Relaxed crystal structures

ZrTiCo (Pnma), relaxed in r2SCAN:
{"group": "Pnma", "cell": {"a": 6.224, "b": 4.212, "c": 7.572}, "sites": [["Zr", "4c", 0.0124, 0.25, 0.6761], ["Ti", "4c", 0.1426, 0.25, 0.0811], ["Co", "4c", 0.7654, 0.25, 0.0854]]}

ZrTi3N (Cmcm), relaxed in r2SCAN:
{"group": "Cmcm", "cell": {"a": 3.02, "b": 13.65, "c": 7.765}, "sites": [["Zr", "4c", 0, 0.7316, 0.25], ["Ti", "4c", 0, 0.0438, 0.25], ["Ti", "8f", 0, 0.4005, 0.0586], ["N", "4a", 0, 0, 0]]}

Ti3N (P63/mmc), relaxed in r2SCAN:
{"group": "P6_3/mmc", "cell": {"a": 2.964, "c": 14.313}, "sites": [["Ti", "2d", "1/3", "2/3", 0.75], ["Ti", "4f", "1/3", "2/3", 0.0835], ["N", "2a", 0, 0, 0]]}

Zr4TiN5 (R-3m), relaxed in r2SCAN:
{"group": "R-3m", "cell": {"a": 3.2, "c": 39.09}, "sites": [["Ti", "3a", 0, 0, 0], ["Zr", "6c", 0, 0, 0.3971], ["Zr", "6c", 0, 0, 0.2007], ["N", "6c", 0, 0, 0.3032], ["N", "6c", 0, 0, 0.098], ["N", "3b", 0, 0, 0.5]]}
